Relaxed surfaces of Sc2MgO (R-3m)

Miller indices refer to the conventional cell with roughly a = 3.2 Å, c = 23.0 Å. A slab's termination, or an adsorbate's site, needn't be the most stable one. Unless it was free, the lattice is the bulk crystal's, which may come from another functional.

A (01-15) slab (7 Mg, 7 O and 14 Sc atoms), relaxed in r2SCAN with the first 12 atoms held:
28
Lattice="3.2291 0 0 1.6146 8.9481 0 0 0 30.6477" pbc="T T F"
Sc 1.615 3.409 12.224
Mg 1.615 0.208 12.455
Sc 3.229 5.956 12.686
O 3.229 3.954 13.649
Sc 3.229 1.953 14.612
Mg 1.615 7.7 14.843
Sc 1.615 4.499 15.073
O 1.615 2.498 16.036
Sc 1.615 0.496 16.999
Mg 3.229 6.243 17.23
Sc 3.229 3.043 17.461
O 3.229 1.041 18.423
Sc 1.615 6.296 7.486
Mg 1.615 3.145 7.82
Sc 3.229 8.8 7.926
O 3.229 6.835 8.95
Sc 3.229 4.844 9.852
Mg 3.229 1.638 10.068
Sc 1.615 7.427 10.281
O 1.615 5.43 11.277
Sc 1.615 8.008 19.379
Mg 1.615 4.816 19.671
Sc 1.615 1.597 19.86
O 3.229 8.496 20.879
Mg 3.229 3.306 21.957
Sc 3.229 6.537 21.99
Sc 3.229 0.227 22.172
O 1.615 7.309 22.904

A (20-25) slab (16 Mg, 16 O and 32 Sc atoms), relaxed in r2SCAN:
64
Lattice="3.2291 0 0 0 31.944 0 0 0 25.5991" pbc="T T F"
Mg 0 0.14 7.413
Sc 1.615 2.827 7.645
Sc 0 18.698 7.877
O 0 4.184 7.973
O 1.615 20.036 8.091
Sc 1.615 5.565 8.674
Mg 0 8.378 8.737
Sc 0 21.455 8.783
Mg 1.615 24.258 8.788
Sc 0 27.065 9.026
Sc 1.615 11.192 9.075
O 0 12.548 9.409
O 1.615 28.41 9.375
Sc 0 29.887 9.91
Mg 1.615 0.749 10.049
Sc 1.615 13.946 10.095
Sc 0 3.538 10.216
Mg 0 16.697 10.175
Sc 1.615 19.483 10.357
O 1.615 5.034 10.774
O 0 20.974 10.915
Sc 0 6.437 11.25
Sc 1.615 22.385 11.349
Mg 1.615 9.202 11.436
Mg 0 25.153 11.457
Sc 0 11.936 11.644
Sc 1.615 27.898 11.576
O 0 29.376 12.075
O 1.615 13.413 12.209
Sc 1.615 30.785 12.547
Mg 0 1.632 12.732
Sc 0 14.816 12.689
Sc 1.615 4.42 12.91
Mg 1.615 17.604 12.867
Sc 0 20.395 13.052
O 0 5.823 13.39
O 1.615 21.805 13.524
Sc 1.615 7.3 13.955
Sc 0 23.283 14.023
Mg 1.615 26.027 14.142
Mg 0 10.034 14.163
Sc 1.615 12.799 14.349
Sc 0 28.795 14.25
O 1.615 30.206 14.684
O 0 14.202 14.825
Sc 0 31.697 15.242
Mg 1.615 2.539 15.424
Sc 1.615 15.698 15.383
Sc 0 5.29 15.504
Mg 0 18.487 15.551
Sc 1.615 21.294 15.689
O 1.615 6.689 16.19
O 0 22.77 16.224
Sc 0 8.045 16.525
Sc 1.615 24.116 16.573
Mg 0 26.922 16.811
Sc 1.615 29.726 16.816
Mg 1.615 10.858 16.862
Sc 0 13.672 16.925
O 0 31.144 17.508
O 1.615 15.052 17.627
Sc 1.615 0.539 17.722
Sc 0 16.409 17.954
Mg 1.615 19.097 18.186

A (1 0 -1 22) slab (11 Mg, 11 O and 22 Sc atoms), relaxed in r2SCAN with the first 20 atoms held:
44
Lattice="3.2291 0 0 0 21.884 0 0 0 28.3952" pbc="T T F"
Sc 0 20.13 12.16
O 0 2.161 12.33
Mg 1.615 13.103 12.33
Sc 0 6.077 12.501
Sc 1.615 0.866 13.136
O 1.615 4.782 13.307
Mg 0 15.724 13.307
Sc 1.615 8.697 13.477
Sc 0 3.487 14.113
O 0 7.402 14.283
Mg 1.615 18.344 14.283
Sc 0 11.318 14.453
Sc 1.615 6.107 15.089
O 1.615 10.023 15.259
Mg 0 20.965 15.259
Sc 1.615 13.938 15.429
Sc 0 8.728 16.065
Mg 1.615 1.702 16.235
O 0 12.644 16.235
Sc 0 16.559 16.405
Mg 0 0.052 7.599
Mg 1.615 2.647 8.441
Mg 0 5.246 9.45
Sc 1.615 20.087 9.648
O 0 18.692 10.338
Mg 1.615 7.844 10.444
Sc 0 0.824 10.508
Sc 1.615 17.602 11.22
Mg 0 10.471 11.411
O 1.615 21.468 11.368
Sc 1.615 3.471 11.492
Sc 1.615 11.346 17.101
O 1.615 15.281 17.182
Mg 0 4.456 17.27
Sc 1.615 19.149 17.377
Sc 0 13.953 18.051
O 0 17.871 18.166
Sc 0 21.782 18.309
Sc 1.615 16.547 19.038
O 1.615 20.425 19.105
Sc 1.615 2.412 19.26
Sc 0 19.192 20.019
O 0 1.355 20.144
Sc 1.615 21.778 20.773

A (1 0 -1 16) slab (9 Mg, 9 O and 18 Sc atoms), relaxed in r2SCAN:
36
Lattice="3.2291 0 0 0 16.7569 0 0 0 26.3973" pbc="T T F"
Sc 0 2.301 7.623
O 1.615 0.767 8.065
Mg 1.615 9.248 8.193
Sc 1.615 4.815 8.665
Sc 0 16.364 8.804
Mg 0 11.837 9.323
O 0 3.454 9.426
Sc 0 7.282 10.008
Sc 1.615 2.015 10.066
Mg 1.615 14.221 10.647
O 1.615 5.906 10.675
Sc 1.615 9.8 11.213
Sc 0 4.534 11.295
O 0 8.399 11.933
Mg 0 16.715 11.916
Sc 1.615 7.022 12.585
Sc 0 12.248 12.556
Mg 1.615 2.489 13.199
O 1.615 10.867 13.199
Sc 0 9.487 13.841
Sc 1.615 14.713 13.812
Mg 0 5.02 14.482
O 0 13.336 14.464
Sc 0 0.445 15.102
Sc 1.615 11.935 15.184
Mg 1.615 7.514 15.75
O 1.615 15.829 15.722
Sc 1.615 2.963 16.332
Sc 0 14.453 16.39
O 0 1.524 16.971
Mg 0 9.898 17.074
Sc 0 5.371 17.593
Sc 1.615 0.163 17.733
Mg 1.615 12.487 18.204
O 1.615 4.211 18.333
Sc 0 2.677 18.774

A (1 0 -1 19) slab (10 Mg, 10 O and 20 Sc atoms), relaxed in r2SCAN with the first 19 atoms held:
40
Lattice="3.2291 0 0 -1.6146 19.2881 0 0 0 28.3752" pbc="T T F"
Sc 1.615 3.245 11.694
Mg 0 10.271 11.88
Sc 1.615 17.298 12.066
O 0 1.911 12.434
Sc 0 5.813 12.802
Mg 1.615 12.839 12.987
Sc 1.615 0.577 13.173
O 1.615 4.479 13.541
Sc 1.615 8.381 13.909
Mg 0 15.407 14.095
Sc 0 3.145 14.28
O 0 7.047 14.649
Sc 0 10.949 15.017
Mg 1.615 17.975 15.202
Sc 1.615 5.713 15.388
O 1.615 9.615 15.756
Sc 1.615 13.517 16.124
Mg 1.615 1.255 16.31
Sc 0 8.281 16.495
Mg 0 0.046 7.603
Mg 1.615 2.596 8.582
Sc 0 17.382 9.553
Mg 0 5.122 9.728
O 1.615 15.954 10.173
Sc 0 0.667 10.546
Mg 1.615 7.688 10.83
Sc 0 14.821 10.998
O 0 18.672 11.343
O 0 12.199 16.836
Sc 0 16.053 17.225
Mg 0 3.948 17.482
Sc 1.615 10.83 17.644
O 1.615 14.737 17.949
Sc 1.615 18.637 18.291
Sc 0 13.371 18.751
O 0 17.239 19.017
Sc 1.615 1.809 19.37
Sc 1.615 15.962 19.865
O 0 0.71 20.198
Sc 0 18.506 20.75

A (10-17) slab (14 Mg, 14 O and 28 Sc atoms), relaxed in r2SCAN:
56
Lattice="3.2291 0 0 0 20.0921 0 0 0 29.784" pbc="T T F"
Mg 0 0.092 7.615
O 1.615 5.842 8.395
O 0 15.968 8.442
Sc 1.615 17.539 8.5
Sc 0 4.498 8.634
Sc 0 7.454 8.59
Sc 1.615 14.577 8.671
Mg 0 11.776 9.412
Mg 1.615 1.843 9.612
Sc 1.615 9.256 10.567
Sc 0 19.34 10.566
Sc 1.615 6.195 10.725
O 0 7.776 10.727
Sc 0 16.282 10.733
O 1.615 17.846 10.671
Mg 1.615 13.654 11.634
Mg 0 3.622 11.678
Sc 1.615 1.056 12.701
Sc 0 11.102 12.674
O 1.615 9.564 12.778
Sc 1.615 18.098 12.849
O 0 19.615 12.791
Sc 0 8.042 12.874
Mg 1.615 5.441 13.826
Mg 0 15.485 13.814
Sc 0 2.861 14.795
Sc 1.615 12.903 14.796
O 1.615 1.334 14.892
O 0 11.38 14.892
Sc 1.615 9.858 14.988
Sc 0 19.9 14.989
Mg 0 7.276 15.97
Mg 1.615 17.32 15.958
Sc 1.615 4.662 16.935
Sc 0 14.719 16.91
O 0 3.145 16.993
O 1.615 13.197 17.006
Sc 1.615 1.613 17.083
Sc 0 11.659 17.11
Mg 1.615 9.107 18.15
Mg 0 19.139 18.106
O 1.615 4.915 19.113
Sc 0 6.479 19.051
O 0 14.985 19.057
Sc 1.615 16.566 19.059
Sc 0 3.421 19.218
Sc 1.615 13.505 19.217
Mg 1.615 0.826 20.172
Mg 0 10.985 20.372
Sc 1.615 8.184 21.113
Sc 0 18.262 21.15
Sc 0 15.306 21.194
Sc 1.615 5.222 21.284
O 0 6.793 21.342
O 1.615 16.919 21.389
Mg 0 2.577 22.169

A (1 0 -1 13) slab (14 Mg, 14 O and 28 Sc atoms), relaxed in r2SCAN:
56
Lattice="3.2291 0 0 0 28.6493 0 0 0 25.3384" pbc="T T F"
Mg 0 28.533 7.579
Sc 1.615 9.798 7.77
Sc 0 24.08 7.884
O 0 8.233 8.088
O 1.615 22.479 8.174
Sc 1.615 7.018 8.736
Sc 0 21.282 8.809
Mg 1.615 2.382 8.886
Sc 0 12.229 9.011
Mg 0 16.829 9.06
Sc 1.615 26.407 9.215
O 1.615 10.799 9.659
O 0 25.054 9.823
Sc 0 9.309 10.185
Sc 1.615 23.535 10.297
Mg 0 4.686 10.367
Mg 1.615 19.051 10.519
Sc 0 0.202 10.62
Sc 1.615 14.578 10.611
O 0 13.136 11.103
O 1.615 27.388 11.239
Sc 1.615 11.707 11.604
Sc 0 25.962 11.78
Mg 1.615 7.097 11.85
Mg 0 21.354 11.98
Sc 1.615 2.547 12.117
Sc 0 16.886 12.184
O 0 1.118 12.669
O 1.615 15.442 12.669
Sc 0 13.999 13.154
Sc 1.615 28.338 13.221
Mg 0 9.531 13.359
Mg 1.615 23.788 13.488
Sc 0 4.923 13.558
Sc 1.615 19.178 13.734
O 1.615 3.497 14.1
O 0 17.749 14.236
Sc 0 2.034 14.719
Sc 1.615 16.307 14.727
Mg 1.615 11.834 14.819
Sc 1.615 7.35 15.041
Mg 0 26.199 14.971
Sc 0 21.576 15.154
O 0 5.831 15.516
O 1.615 20.086 15.68
Sc 1.615 4.478 16.124
Mg 0 14.056 16.278
Sc 0 18.656 16.327
Sc 0 9.603 16.529
Mg 1.615 28.503 16.452
Sc 1.615 23.866 16.602
O 1.615 8.406 17.164
O 0 22.652 17.25
Sc 0 6.805 17.454
Sc 1.615 21.086 17.568
Mg 0 2.352 17.76

A (0 1 -1 23) slab (22 Mg, 22 O and 44 Sc atoms), relaxed in r2SCAN:
88
Lattice="3.2291 0 0 0 45.5197 0 0 0 25.3084" pbc="T T F"
Sc 0 5.995 7.484
Sc 1.615 28.745 7.506
Mg 0 43.527 7.685
O 0 7.968 8.201
O 1.615 30.72 8.214
Sc 1.615 3.399 8.294
Sc 0 26.146 8.319
Sc 0 10.004 8.394
Sc 1.615 32.755 8.403
Mg 1.615 40.959 8.482
Mg 0 18.179 8.582
O 1.615 5.571 8.958
O 0 28.324 8.97
Sc 0 0.715 9.315
Sc 1.615 23.487 9.284
Mg 1.615 15.584 9.356
Mg 0 38.36 9.372
Sc 1.615 7.671 9.556
Sc 0 30.422 9.572
O 0 2.876 9.861
O 1.615 25.614 9.881
Mg 0 12.94 10.215
Mg 1.615 35.708 10.197
Sc 0 4.989 10.348
Sc 0 20.854 10.29
Sc 1.615 43.633 10.296
Sc 1.615 27.737 10.367
O 1.615 0.28 10.81
O 0 23.033 10.811
Mg 1.615 10.345 11.189
Sc 1.615 18.242 11.201
Mg 0 33.1 11.194
Sc 0 40.998 11.177
Sc 1.615 2.424 11.307
Sc 0 25.169 11.312
O 1.615 20.411 11.77
O 0 43.158 11.784
Sc 0 15.579 12.054
Sc 1.615 38.339 12.068
Mg 0 7.688 12.245
Sc 1.615 22.562 12.281
Mg 1.615 30.435 12.261
Sc 0 45.335 12.305
O 0 17.753 12.654
O 1.615 40.513 12.654
Mg 1.615 5.072 13.047
Sc 1.615 12.945 13.027
Sc 0 35.692 13.003
Mg 0 27.819 13.064
Sc 1.615 42.688 13.241
Sc 0 19.928 13.254
O 1.615 15.096 13.538
O 0 37.868 13.524
Sc 0 10.337 13.996
Sc 1.615 33.083 14.001
Mg 0 2.407 14.114
Sc 1.615 17.265 14.107
Mg 1.615 25.162 14.119
Sc 0 40.028 14.132
O 0 12.474 14.498
O 1.615 35.227 14.498
Sc 1.615 7.77 14.941
Sc 0 14.653 15.018
Sc 0 30.518 14.96
Sc 1.615 37.393 15.012
Mg 0 22.567 15.093
Mg 1.615 45.318 15.112
O 1.615 9.893 15.428
O 0 32.631 15.447
Sc 0 5.085 15.737
Sc 1.615 27.836 15.752
Mg 0 42.666 15.937
Sc 1.615 12.02 16.024
Mg 1.615 19.923 15.952
Sc 0 34.791 15.993
O 0 7.182 16.338
O 1.615 29.936 16.35
Mg 0 17.328 16.726
Mg 1.615 40.067 16.826
Sc 1.615 2.752 16.905
Sc 0 25.502 16.915
Sc 0 9.361 16.989
Sc 1.615 32.108 17.015
O 1.615 4.787 17.095
O 0 27.538 17.108
Mg 0 37.499 17.623
Sc 1.615 6.762 17.802
Sc 0 29.512 17.825

A (1 0 -1 13) slab (7 Mg, 7 O and 14 Sc atoms), relaxed in r2SCAN with the first 10 atoms held:
28
Lattice="3.2291 0 0 -1.6146 14.3246 0 0 0 25.117" pbc="T T F"
Sc 0 0.184 10.654
O 0 13.077 11.178
Sc 1.615 11.644 11.702
Mg 1.615 7.097 11.924
Sc 1.615 2.55 12.145
O 0 1.118 12.669
Sc 0 14.01 13.193
Mg 0 9.463 13.415
Sc 0 4.916 13.636
O 1.615 3.484 14.16
Mg -1.615 14.322 7.583
Sc 1.615 9.783 7.806
O 0 8.185 8.112
Sc 1.615 6.988 8.755
Mg 1.615 2.439 8.93
Sc 0 12.117 9.143
O 1.615 10.759 9.739
Sc 0 9.249 10.221
Mg 0 4.714 10.441
Sc 0 2.041 14.696
Mg 1.615 11.851 14.902
Sc 1.615 7.295 15.095
O 0 5.807 15.604
Sc 1.615 4.379 16.249
Mg 0 14.162 16.298
Sc 0 9.575 16.556
O 1.615 8.358 17.197
Sc 0 6.794 17.506

A (1 0 -1 19) slab (10 Mg, 10 O and 20 Sc atoms), relaxed in r2SCAN with the first 17 atoms held:
40
Lattice="3.2291 0 0 -1.6146 19.2881 0 0 0 27.2678" pbc="T T F"
O 0 8.36 11.512
Sc 0 12.262 11.88
Mg 0 0 12.066
Sc 1.615 7.026 12.251
O 1.615 10.928 12.619
Sc 1.615 14.83 12.987
Mg 1.615 2.568 13.173
Sc 0 9.594 13.359
O 0 13.496 13.727
Sc 0 17.398 14.095
Mg 0 5.136 14.28
Sc 1.615 12.162 14.466
O 1.615 16.064 14.834
Sc 0 0.678 15.202
Mg 1.615 7.704 15.388
Sc 0 14.73 15.574
O 0 18.632 15.942
Sc 0 1.997 7.628
O 1.615 0.489 8.161
Sc 1.615 4.555 8.509
Sc 1.615 18.684 8.978
O 0 3.284 9.357
Sc 0 7.172 9.614
Mg 1.615 14.177 9.947
Sc 1.615 1.873 10.075
O 1.615 5.806 10.423
Sc 1.615 9.749 10.704
Mg 0 16.7 10.971
Sc 0 4.481 11.142
Sc 1.615 3.281 16.299
Mg 0 10.233 16.486
Sc 1.615 17.284 16.724
O 0 1.867 16.999
Sc 0 5.733 17.405
Mg 1.615 12.832 17.538
Sc 1.615 0.613 17.795
O 1.615 4.643 18.221
Mg 0 15.394 18.692
Sc 0 3.112 18.77
Mg 1.615 18.004 19.688

A (1 0 -1 22) slab (11 Mg, 11 O and 22 Sc atoms), relaxed in r2SCAN with the first 20 atoms held:
44
Lattice="3.2291 0 0 0 21.884 0 0 0 27.4191" pbc="T T F"
Sc 0 12.237 11.354
Sc 1.615 7.026 11.99
Mg 0 0 12.16
O 1.615 10.942 12.16
Sc 1.615 14.858 12.33
Sc 0 9.647 12.966
Mg 1.615 2.621 13.136
O 0 13.563 13.136
Sc 0 17.478 13.307
Sc 1.615 12.268 13.942
Mg 0 5.241 14.113
O 1.615 16.183 14.113
Sc 1.615 20.099 14.283
Sc 0 14.888 14.919
Mg 1.615 7.862 15.089
O 0 18.804 15.089
Sc 0 0.835 15.259
Sc 1.615 17.509 15.895
Mg 0 10.482 16.065
O 1.615 21.424 16.065
Sc 0 1.762 7.627
O 1.615 0.282 8.236
Sc 1.615 4.361 8.382
Sc 0 21.116 9.109
O 0 3.134 9.29
Sc 0 7.02 9.359
Sc 1.615 1.761 10.076
O 1.615 5.7 10.23
Sc 1.615 9.632 10.335
Mg 0 16.689 10.304
Sc 0 4.417 11.015
O 0 8.302 11.208
Mg 1.615 19.249 11.205
Sc 1.615 3.491 16.224
Sc 0 20.118 16.914
O 0 2.113 16.993
Mg 1.615 13.115 16.985
Sc 0 5.994 17.203
Sc 1.615 0.901 17.852
Mg 0 15.734 17.956
O 1.615 4.947 18.074
Sc 0 3.445 18.698
Mg 1.615 18.331 18.978
Mg 0 20.989 19.84

A (1 0 -1 16) slab (9 Mg, 9 O and 18 Sc atoms), relaxed in r2SCAN with the first 16 atoms held:
36
Lattice="3.2291 0 0 0 16.7569 0 0 0 27.0224" pbc="T T F"
Sc 0 4.509 11.299
Sc 1.615 9.758 11.274
Mg 0 0 11.924
O 0 8.378 11.924
Sc 0 12.247 12.549
Sc 1.615 6.998 12.574
Mg 1.615 2.489 13.199
O 1.615 10.867 13.199
Sc 0 9.487 13.848
Sc 1.615 14.737 13.824
Mg 0 4.978 14.473
O 0 13.357 14.473
Sc 0 0.469 15.099
Sc 1.615 11.977 15.123
Mg 1.615 7.467 15.748
O 1.615 15.846 15.748
Sc 0 2.278 7.622
O 1.615 0.74 8.055
Sc 1.615 4.778 8.667
Sc 0 16.351 8.8
O 0 3.448 9.437
Mg 0 11.798 9.473
Sc 0 7.326 9.936
Sc 1.615 1.989 10.055
O 1.615 5.873 10.671
Mg 1.615 14.244 10.66
Sc 1.615 2.995 16.367
Sc 0 14.448 16.438
O 0 1.534 16.971
Mg 0 9.906 17.011
Sc 0 5.367 17.633
Sc 1.615 0.231 17.682
Mg 1.615 12.417 18.278
O 1.615 4.228 18.376
Sc 0 2.662 18.819
Mg 0 14.972 19.444

A (1 0 -1 10) slab (7 Mg, 7 O and 14 Sc atoms), relaxed in r2SCAN with the first 12 atoms held:
28
Lattice="3.2291 0 0 0 12.0515 0 0 0 27.6502" pbc="T T F"
Mg 0 0 11.338
O 1.615 6.026 11.338
Sc 0 4.54 11.681
Sc 1.615 9.675 12.767
Mg 1.615 2.163 13.11
O 0 8.189 13.11
Sc 1.615 6.703 13.453
Sc 0 11.838 14.54
Mg 0 4.326 14.883
O 1.615 10.352 14.883
Sc 0 8.866 15.226
Sc 1.615 1.95 16.312
Sc 0 3.189 7.612
O 1.615 1.607 7.746
Sc 0 0.314 8.244
Sc 1.615 5.422 9.159
Mg 1.615 9.774 9.454
O 0 3.925 9.617
Sc 1.615 2.388 9.95
Sc 0 7.518 11.007
O 0 0.42 16.634
Mg 1.615 6.504 16.648
Sc 1.615 11.003 17.051
Sc 0 4.029 18.017
Mg 0 8.563 18.427
O 1.615 2.708 18.5
Sc 0 1.16 18.709
Mg 1.615 10.804 20.062

A (11-20) slab (7 Mg, 7 O and 14 Sc atoms), relaxed in r2SCAN:
28
Lattice="5.593 0 0 1.8643 7.6384 0 0 0 24.5874" pbc="T T F"
Sc 2.073 2.682 7.444
Sc 5.384 4.956 7.444
Mg 0 0 7.505
O 3.729 3.819 7.668
Mg 2.796 0 9.03
O 0.932 3.819 8.97
Sc 4.684 2.569 9.12
Sc 2.773 5.069 9.12
Mg 0 0 10.713
Sc 1.857 2.608 10.659
O 3.729 3.819 10.694
Sc 5.601 5.031 10.659
Mg 2.796 0 12.294
Sc 4.69 2.62 12.294
O 0.932 3.819 12.294
Sc 2.767 5.019 12.294
Mg 0 0 13.874
Sc 1.857 2.608 13.928
O 3.729 3.819 13.893
Sc 5.601 5.031 13.928
Sc 4.684 2.569 15.467
Sc 2.773 5.069 15.467
Mg 2.796 0 15.558
O 0.932 3.819 15.617
O 3.729 3.819 16.92
Mg 0 0 17.082
Sc 2.073 2.682 17.143
Sc 5.384 4.956 17.143

A (1 0 -1 10) slab (7 Mg, 7 O and 14 Sc atoms), relaxed in r2SCAN:
28
Lattice="3.2291 0 0 0 12.0515 0 0 0 26.2207" pbc="T T F"
Sc 0 3.208 7.582
O 1.615 1.582 7.678
Mg 0 7.77 7.893
Sc 0 0.314 8.164
Sc 1.615 5.366 9.198
O 0 3.935 9.613
Mg 1.615 9.899 9.564
Sc 1.615 2.371 9.908
Sc 0 7.539 10.996
O 1.615 6.032 11.345
Mg 0 12.037 11.306
Sc 0 4.554 11.694
Sc 1.615 9.679 12.759
Mg 1.615 2.163 13.11
O 0 8.189 13.11
Sc 1.615 6.699 13.462
Sc 0 11.823 14.527
Mg 0 4.341 14.915
O 1.615 10.346 14.876
Sc 0 8.839 15.225
Sc 1.615 1.955 16.313
O 0 0.391 16.608
Mg 1.615 6.478 16.657
Sc 1.615 11.011 17.023
Sc 0 4.013 18.057
Mg 0 8.608 18.327
O 1.615 2.744 18.542
Sc 0 1.118 18.638

A (21-34) slab (10 Mg, 10 O and 20 Sc atoms), relaxed in r2SCAN:
40
Lattice="7.8626 0 0 1.3262 8.4399 0 0 0 24.5098" pbc="T T F"
Sc 2.93 5.523 7.629
Mg 8.479 7.886 7.646
Sc 4.819 1.918 7.702
O 4.059 3.822 7.73
Sc 2.311 0.112 8.48
Mg 7.865 2.483 8.569
O 4.445 6.59 8.629
Sc 5.601 4.738 8.835
O 3.917 1.261 9.557
Sc 2.945 3.265 9.612
Mg 8.509 5.48 9.707
Sc 6.154 7.675 9.76
Sc 3.596 6.236 10.622
Mg 7.856 0.022 10.696
O 4.603 4.234 10.704
Sc 5.544 2.207 10.786
Sc 2.988 0.764 11.582
Mg 0.655 2.997 11.709
O 5.256 7.205 11.749
Sc 6.205 5.239 11.859
Sc 3.647 3.714 12.65
O 4.596 1.748 12.761
Mg 1.334 5.956 12.801
Sc 6.864 8.19 12.928
Sc 4.308 6.746 13.723
Mg 0.669 0.492 13.814
O 5.249 4.72 13.805
Sc 6.256 2.717 13.888
Sc 3.698 1.278 14.749
Mg 1.343 3.473 14.803
Sc 6.907 5.688 14.898
O 5.935 7.692 14.952
Sc 4.251 4.215 15.675
O 5.407 2.363 15.881
Mg 1.987 6.47 15.941
Sc 6.215 0.402 16.03
O 5.793 5.131 16.78
Sc 5.032 7.035 16.808
Mg 1.372 1.067 16.864
Sc 6.922 3.431 16.88
